Relaxed structures: P-4m2 InGaAs2(100) [zincblende (110)] on Fddd SrN6(011)

2 cells of InGaAs2(100) on 1 of SrN6(011), with [001] along [100]; the film is strained by +3.0% and −0.8% in the plane and −0.9% along its normal. The learned potential PET-MAD placed the film on the substrate, for up to three pairs of terminations. DFT then relaxed up to 6 Å on each side of the interface, with the rest of the substrate held and the rest of the film rigid, and the same atoms of each slab alone.

The interface (24 As, 12 Ga, 12 In, 60 N and 10 Sr atoms), relaxed in r2SCAN+rVV10:
118
Lattice="6.1049 0 0 0 8.1949 0 0 0 57.6" pbc="T T F"
N 0.572 3.419 6.935
N 0.952 7.518 6.947
N 1.555 2.915 7.285
N 6.076 7.008 7.295
N 2.568 2.421 7.654
N 5.063 6.509 7.658
Sr 4.594 3.967 8.424
Sr 3.034 8.065 8.422
N 5.193 1.387 8.913
N 2.432 5.483 8.907
N 6.103 0.883 9.442
N 1.526 4.977 9.441
N 0.909 0.357 9.957
N 0.618 4.448 9.959
N 3.942 3.553 10.972
N 3.687 7.644 10.969
N 3.053 3.008 11.501
N 4.577 7.102 11.499
N 2.164 2.49 12.057
N 5.467 6.588 12.057
Sr 0 4.051 12.523
Sr 1.526 8.148 12.523
N 5.467 1.514 12.988
N 2.164 5.611 12.988
N 4.579 0.981 13.547
N 3.053 5.079 13.547
N 3.69 0.425 14.081
N 3.941 4.522 14.081
N 0.638 3.595 15.062
N 0.889 7.692 15.062
N 1.526 3.038 15.596
N 0 7.136 15.596
N 2.415 2.506 16.155
N 5.216 6.604 16.155
Sr 4.579 4.066 16.62
Sr 3.053 8.164 16.62
N 5.216 1.529 17.086
N 2.415 5.627 17.086
N 0 0.997 17.644
N 1.526 5.094 17.644
N 0.889 0.44 18.179
N 0.638 4.538 18.179
N 3.941 3.611 19.159
N 3.69 7.708 19.159
N 3.053 3.054 19.694
N 4.579 7.151 19.694
N 2.164 2.522 20.252
N 5.467 6.619 20.252
Sr 0 4.082 20.718
Sr 1.526 8.179 20.718
N 2.18 5.649 21.101
N 5.483 1.554 21.255
N 3.048 5.125 21.685
N 4.573 1.032 21.78
N 3.917 4.571 22.242
N 3.666 0.492 22.285
N 0.673 3.838 23.267
N 0.974 7.67 23.296
N 1.535 3.217 23.763
N 0.015 7.173 23.753
N 5.162 6.7 24.231
N 2.396 2.618 24.282
Sr 4.553 4.184 24.766
Sr 3.061 0.107 24.893
N 5.325 1.62 24.883
N 2.421 5.719 25.394
N 0.037 1.238 25.625
N 1.479 5.279 25.915
N 0.807 0.845 26.43
N 0.522 4.794 26.401
As 4.343 7.173 27.748
As 4.273 3.002 27.795
Ga 5.58 5.058 28.245
Ga 5.644 0.987 28.328
In 2.767 3.069 29.932
In 2.806 7.161 29.885
As 1.139 5.126 30.04
As 1.167 1.007 30.112
As 4.395 3.078 32.022
As 4.387 7.161 32.016
Ga 5.788 1.018 32.092
Ga 5.811 5.125 32.071
As 1.119 1.021 34.095
In 2.762 3.067 34.095
As 1.119 5.118 34.095
In 2.762 7.164 34.095
Ga 5.815 1.039 36.14
As 4.411 3.089 36.14
Ga 5.815 5.136 36.14
As 4.411 7.186 36.14
As 1.119 1.021 38.185
In 2.762 3.067 38.185
As 1.119 5.118 38.185
In 2.762 7.164 38.185
Ga 5.815 1.039 40.23
As 4.411 3.089 40.23
Ga 5.815 5.136 40.23
As 4.411 7.186 40.23
As 1.119 1.021 42.275
In 2.762 3.067 42.275
As 1.119 5.118 42.275
In 2.762 7.164 42.275
Ga 5.815 1.039 44.32
As 4.411 3.089 44.319
Ga 5.815 5.136 44.32
As 4.411 7.186 44.319
In 2.753 3.087 46.347
In 2.753 7.185 46.347
As 1.094 1.039 46.372
As 1.094 5.136 46.372
As 4.417 3.084 48.424
As 4.417 7.181 48.424
Ga 5.825 1.035 48.469
Ga 5.825 5.133 48.469
In 2.338 3.08 49.982
In 2.338 7.177 49.982
As 0.915 1.03 50.632
As 0.915 5.128 50.632

The strained slab of P-4m2 InGaAs2(100) [zincblende (110)] alone (24 As, 12 Ga and 12 In atoms), relaxed in r2SCAN+rVV10:
48
Lattice="6.1049 0 0 0 8.1949 0 0 0 36" pbc="T T F"
As 4.305 3.113 6.524
As 4.305 7.21 6.524
Ga 5.411 1.064 7.303
Ga 5.411 5.162 7.303
In 2.791 3.114 8.715
In 2.791 7.212 8.715
As 1.148 1.065 8.902
As 1.148 5.163 8.902
Ga 5.801 1.067 10.928
As 4.385 3.116 10.856
Ga 5.801 5.165 10.928
As 4.385 7.213 10.856
As 1.122 1.064 12.939
In 2.764 3.11 12.939
As 1.122 5.161 12.939
In 2.764 7.208 12.939
Ga 5.818 1.082 14.984
As 4.413 3.132 14.984
Ga 5.818 5.179 14.984
As 4.413 7.229 14.984
As 1.122 1.064 17.029
In 2.764 3.11 17.029
As 1.122 5.161 17.029
In 2.764 7.208 17.029
Ga 5.818 1.082 19.074
As 4.413 3.132 19.073
Ga 5.818 5.179 19.074
As 4.413 7.229 19.073
As 1.122 1.064 21.118
In 2.764 3.11 21.119
As 1.122 5.161 21.118
In 2.764 7.208 21.119
Ga 5.818 1.082 23.164
As 4.413 3.132 23.163
Ga 5.818 5.179 23.164
As 4.413 7.229 23.163
As 1.096 1.082 25.216
In 2.756 3.13 25.191
As 1.096 5.179 25.216
In 2.756 7.228 25.191
Ga 5.827 1.079 27.313
As 4.419 3.127 27.268
Ga 5.827 5.176 27.313
As 4.419 7.224 27.268
In 2.341 3.123 28.826
In 2.341 7.22 28.826
As 0.917 1.073 29.475
As 0.917 5.171 29.475

The interface (24 As, 12 Ga, 12 In, 60 N and 10 Sr atoms), relaxed in r2SCAN+rVV10:
118
Lattice="6.1049 0 0 0 8.1949 0 0 0 57.6" pbc="T T F"
N 0.572 3.419 6.807
N 0.952 7.518 6.819
N 1.555 2.915 7.158
N 6.076 7.008 7.167
N 2.568 2.421 7.526
N 5.063 6.509 7.531
Sr 4.594 3.967 8.296
Sr 3.034 8.065 8.294
N 5.193 1.387 8.785
N 2.432 5.483 8.78
N 6.103 0.883 9.314
N 1.526 4.977 9.313
N 0.909 0.357 9.83
N 0.618 4.448 9.831
N 3.942 3.553 10.844
N 3.687 7.644 10.841
N 3.053 3.008 11.373
N 4.577 7.102 11.371
N 2.164 2.49 11.93
N 5.467 6.588 11.93
Sr 0 4.051 12.395
Sr 1.526 8.148 12.395
N 5.467 1.514 12.86
N 2.164 5.611 12.86
N 4.579 0.981 13.419
N 3.053 5.079 13.419
N 3.69 0.425 13.954
N 3.941 4.522 13.954
N 0.638 3.595 14.934
N 0.889 7.692 14.934
N 1.526 3.038 15.469
N 0 7.136 15.469
N 2.415 2.506 16.027
N 5.216 6.604 16.027
Sr 4.579 4.066 16.492
Sr 3.053 8.164 16.492
N 5.216 1.529 16.958
N 2.415 5.627 16.958
N 0 0.997 17.516
N 1.526 5.094 17.516
N 0.889 0.44 18.051
N 0.638 4.538 18.051
N 3.941 3.611 19.031
N 3.69 7.708 19.031
N 3.053 3.054 19.566
N 4.579 7.151 19.566
N 2.164 2.522 20.125
N 5.467 6.619 20.125
Sr 0 4.082 20.59
Sr 1.526 8.179 20.59
N 2.181 5.646 20.992
N 5.473 1.549 21.117
N 4.574 1.016 21.65
N 3.054 5.127 21.574
N 3.929 4.581 22.13
N 3.678 0.463 22.16
N 0.669 3.777 23.12
N 0.958 7.674 23.155
N 1.54 3.172 23.62
N 0.023 7.166 23.648
N 2.411 2.592 24.144
N 5.194 6.684 24.164
Sr 4.563 4.152 24.653
Sr 3.071 0.071 24.766
N 5.274 1.609 24.821
N 2.467 5.699 25.214
N 0.034 1.186 25.484
N 1.523 5.218 25.701
N 0.862 0.747 26.197
N 0.579 4.701 26.169
As 4.217 7.163 27.839
As 4.184 2.992 27.856
In 5.695 5.06 28.296
In 5.77 0.976 28.364
Ga 2.966 3.042 29.978
As 1.56 5.094 29.996
Ga 2.983 7.137 29.963
As 1.585 0.989 30.072
In 5.986 0.987 32.094
As 4.352 3.048 32.057
In 6.016 5.088 32.069
As 4.35 7.125 32.055
As 1.553 0.993 34.112
Ga 2.958 3.041 34.112
As 1.553 5.09 34.112
Ga 2.958 7.138 34.112
In 6.009 0.971 36.157
As 4.367 3.022 36.157
In 6.009 5.069 36.157
As 4.367 7.12 36.157
As 1.553 0.993 38.202
Ga 2.958 3.041 38.202
As 1.553 5.09 38.202
Ga 2.958 7.138 38.202
In 6.009 0.971 40.247
As 4.367 3.022 40.247
In 6.009 5.069 40.247
As 4.367 7.12 40.247
As 1.553 0.993 42.291
Ga 2.958 3.041 42.292
As 1.553 5.09 42.291
Ga 2.958 7.138 42.292
In 6.009 0.971 44.337
As 4.367 3.022 44.337
In 6.009 5.069 44.337
As 4.367 7.12 44.337
As 1.522 0.978 46.414
Ga 2.939 3.026 46.351
As 1.522 5.075 46.414
Ga 2.939 7.124 46.351
As 4.387 3.023 48.376
As 4.387 7.121 48.376
In 6.037 0.975 48.562
In 6.037 5.072 48.562
Ga 2.565 3.02 49.992
Ga 2.565 7.117 49.992
As 1.448 0.97 50.755
As 1.448 5.067 50.755

The strained slab of P-4m2 InGaAs2(100) [zincblende (110)] alone (24 As, 12 Ga and 12 In atoms), relaxed in r2SCAN+rVV10:
48
Lattice="6.1049 0 0 0 8.1949 0 0 0 36" pbc="T T F"
As 4.164 3.041 6.523
As 4.163 7.138 6.522
In 5.588 0.993 7.17
In 5.588 5.091 7.172
As 1.558 0.997 8.73
Ga 2.967 3.044 8.685
As 1.56 5.092 8.73
Ga 2.968 7.142 8.685
In 6.001 1 10.808
As 4.341 3.05 10.784
In 6.002 5.097 10.807
As 4.34 7.145 10.784
As 1.553 1.001 12.835
Ga 2.958 3.049 12.836
As 1.553 5.099 12.835
Ga 2.958 7.146 12.836
In 6.009 0.979 14.881
As 4.367 3.031 14.88
In 6.009 5.077 14.881
As 4.367 7.128 14.88
As 1.553 1.001 16.925
Ga 2.958 3.049 16.926
As 1.553 5.099 16.925
Ga 2.958 7.146 16.926
In 6.009 0.979 18.97
As 4.367 3.031 18.97
In 6.009 5.077 18.97
As 4.367 7.128 18.97
As 1.553 1.001 21.015
Ga 2.958 3.049 21.015
As 1.553 5.099 21.015
Ga 2.958 7.146 21.015
In 6.009 0.979 23.06
As 4.367 3.031 23.06
In 6.009 5.077 23.06
As 4.367 7.128 23.06
As 1.522 0.986 25.137
Ga 2.939 3.035 25.075
As 1.522 5.084 25.137
Ga 2.939 7.132 25.075
As 4.387 3.032 27.099
As 4.387 7.129 27.099
In 6.037 0.983 27.286
In 6.037 5.081 27.286
Ga 2.565 3.028 28.715
Ga 2.565 7.126 28.715
As 1.447 0.978 29.478
As 1.447 5.076 29.478
